Relaxed structures: C2/c BiVO4(110) on C2/c GdNbO4(110)

1 cell of BiVO4(110) on 1 of GdNbO4(110), with [001] along [001]; the film is strained by +0.4% and −4.0% in the plane and +2.1% along its normal. The learned potential PET-MAD placed the film on the substrate, for up to three pairs of terminations. DFT then relaxed up to 6 Å on each side of the interface, with the rest of the substrate held and the rest of the film rigid, and the same atoms of each slab alone.

The interface (8 Bi, 8 Gd, 8 Nb, 64 O and 8 V atoms), relaxed in r2SCAN+rVV10:
96
Lattice="5.095 0 0 -2.3486 6.1138 0 0 0 50.4" pbc="T T F"
O 1.645 6.082 6.708
Gd 0.195 4.344 7.174
O 1.021 2.259 7.285
O 3.651 2.837 7.619
Nb -0.137 0.909 7.955
O -1.138 5.699 8.284
O 1.31 4.39 8.96
Nb 2.514 2.932 9.13
O 3.851 1.056 9.545
O 1.349 1.692 10.001
O -1.396 3.663 10.355
Gd -0.094 5.662 10.402
Gd -0.264 2.081 11.603
O 1.038 4.053 11.638
O -1.676 6.012 12.036
O 3.22 0.532 12.342
Nb 2.268 4.708 12.85
O 3.462 3.314 13.111
O 0.876 2.101 13.608
Nb 2.069 0.708 13.869
O 1.117 4.883 14.377
O -1.43 5.518 14.683
O 3.263 1.371 15.122
Gd -0.478 3.333 15.134
O 0.677 1.738 16.38
Gd 2.069 5.891 16.368
O 3.021 3.706 16.819
O 0.474 4.34 17.125
Nb 1.87 2.402 17.633
O 3.064 1.009 17.894
O -1.871 5.909 18.391
Nb -0.677 4.516 18.652
O 0.72 2.577 19.16
O 3.267 3.212 19.466
Gd 4.22 1.025 19.908
O 0.514 5.178 19.908
Gd 1.673 3.585 21.15
O -2.065 5.537 21.152
O 2.621 1.398 21.599
O 0.066 2.041 21.876
Nb 1.473 0.085 22.409
O 0.313 4.807 22.686
O 2.822 3.593 23.195
Nb 4.016 2.192 23.402
O 0.266 0.266 23.895
O 2.835 0.893 24.21
O 0.144 2.848 24.643
Gd 1.447 4.834 24.73
Bi 1.287 1.29 25.942
O 2.66 3.266 25.998
O -0.418 5.11 26.229
O 2.098 6.059 26.674
V -1.197 3.832 27.066
O 0.062 2.722 27.423
O 2.619 1.422 28.024
V 3.838 0.252 28.26
O 3.179 4.201 28.586
O 0.668 5.082 29.058
O 0.022 0.785 29.297
Bi 1.341 2.833 29.459
Bi -1.135 5.391 30.66
O 2.568 1.274 30.81
O -0.488 3.111 31.04
O 2.088 4.057 31.483
V 3.823 1.816 31.855
O -0.011 0.678 32.141
O 0.146 5.516 32.751
V 1.407 4.378 33.037
O 3.142 2.137 33.409
O 0.617 3.074 33.83
O 2.668 4.909 34.101
Bi 1.275 0.81 34.223
Bi -1.208 3.379 35.449
O 0.146 5.397 35.572
O 4.548 1.117 35.843
O 2.022 2.055 36.263
V 1.408 5.927 36.635
O 2.668 4.789 36.922
O 0.079 3.513 37.531
V 1.34 2.376 37.817
O 3.076 0.135 38.19
O 0.55 1.072 38.61
O 2.576 2.936 38.87
Bi -1.154 4.932 38.982
Bi 3.787 1.333 40.245
O 0.162 3.392 40.326
O 2.127 5.291 40.61
O 1.972 0.16 41.119
V 1.344 3.966 41.394
O 2.716 2.888 41.708
O -0.2 1.462 42.348
V 1.184 0.396 42.669
O 0.602 4.143 42.891
O -1.831 5.113 43.364
Bi 3.819 2.976 43.565
O 2.147 1.175 43.771

The strained slab of C2/c BiVO4(110) alone (8 Bi, 32 O and 8 V atoms), relaxed in r2SCAN+rVV10:
48
Lattice="5.095 0 0 -2.3486 6.1138 0 0 0 32" pbc="T T F"
O 3.007 3.034 7.069
Bi 1.326 1.234 7.278
O -0.456 5.214 7.487
O 4.549 0.065 7.938
V -1.121 3.811 8.173
O 0.267 2.748 8.489
O 2.432 1.316 9.126
V 3.808 0.238 9.439
O 3.178 4.038 9.72
O 0.677 5.025 10.227
O -0.101 0.814 10.505
Bi 1.375 2.87 10.6
Bi -1.133 5.388 11.852
O 2.58 1.264 11.96
O -0.505 3.144 12.256
O 2.087 4.06 12.646
V 3.822 1.819 13.019
O -0.013 0.681 13.305
O 0.144 5.519 13.914
V 1.405 4.381 14.201
O 3.141 2.14 14.573
O 0.616 3.077 14.993
O 2.667 4.912 15.265
Bi 1.274 0.813 15.387
Bi -1.209 3.382 16.613
O 0.145 5.399 16.736
O 4.546 1.12 17.007
O 2.021 2.058 17.427
V 1.407 5.93 17.799
O 2.667 4.792 18.085
O 0.078 3.516 18.695
V 1.339 2.379 18.981
O 3.074 0.138 19.353
O 0.549 1.075 19.774
O 2.575 2.939 20.034
Bi -1.156 4.935 20.145
Bi 3.786 1.336 21.409
O 0.161 3.394 21.49
O 2.126 5.294 21.774
O 1.97 0.163 22.283
V 1.343 3.969 22.558
O 2.714 2.891 22.872
O -0.202 1.465 23.512
V 1.183 0.399 23.832
O 0.601 4.146 24.055
O -1.832 5.116 24.528
Bi 3.818 2.979 24.729
O 2.146 1.178 24.935
